Relaxed point defects in BiScO3 (R3c)

Each is one defect in a periodic cell, named by the atoms that it adds and removes. Nearby atoms may have rearranged, and its site needn't be the most stable one. Unless it was free, the lattice is the bulk crystal's, which may come from another functional.

Bi in place of one Sc atom (Bi13O36Sc11, charge +1, atomic moments summing to 0.9 μB), loosely relaxed in r2SCAN:
60
Lattice="5.7556 -6.646 -4.8076 -2.8778 8.3075 -4.8076 5.7556 6.646 4.8076" pbc="T T T"
O 3.458 0.161 -8.064
O 3.895 2.901 -8.076
Bi 2.879 1.658 -6.495
O 5.307 -1.537 -5.593
O 4.845 1.236 -5.63
O 2.262 3.585 -5.647
O 4.438 5.349 -5.593
O 1.796 6.235 -5.606
Bi 5.813 3.368 -4.808
Sc 5.767 0.009 -4.106
Sc 2.877 4.986 -4.126
Sc 8.639 4.999 -4.09
O 7.046 8.557 -3.256
O 3.374 -3.22 -3.178
O 7.064 -1.267 -3.152
O 3.965 -0.483 -3.222
O 0.491 1.763 -3.198
O 6.261 1.807 -3.197
O 4.189 3.692 -3.207
O 1.087 4.488 -3.201
O 6.859 4.526 -3.155
O 3.305 6.761 -3.175
O 1.304 8.678 -3.178
O 3.976 9.483 -3.167
Bi 5.75 -3.172 -2.456
Bi 8.629 1.644 -2.407
Bi 2.865 1.667 -2.413
Bi 0.146 6.589 -2.444
Bi 5.636 6.558 -2.442
Sc 2.867 -1.651 -1.714
Sc 8.64 -1.663 -1.693
Sc 0.005 3.316 -1.701
Sc 5.751 3.292 -1.697
Sc 2.889 8.32 -1.686
O 2.365 0.133 -0.809
O 8.157 0.125 -0.78
O 4.445 1.99 -0.783
O 10.213 2.002 -0.777
O 1.8 2.844 -0.8
O 7.536 2.824 -0.761
O 5.202 5.076 -0.791
O 7.27 6.817 -0.825
O 1.617 6.973 -0.778
O 4.668 7.805 -0.786
O 4.459 11.981 -0.776
O 1.799 12.808 -0.778
O 2.421 10.093 -0.744
Bi 5.749 0.022 -0.007
Bi 8.645 4.913 -0.009
Bi 2.881 4.977 -0.005
Bi 5.676 9.981 -0.002
Sc 8.626 1.638 0.711
Sc 2.877 1.665 0.7
Sc 5.738 6.627 0.706
O 3.353 3.441 1.624
O 7.051 5.294 1.609
O 3.969 6.16 1.634
O 4.175 10.331 1.647
Bi 5.76 3.325 2.4
Bi 5.748 6.661 4.674
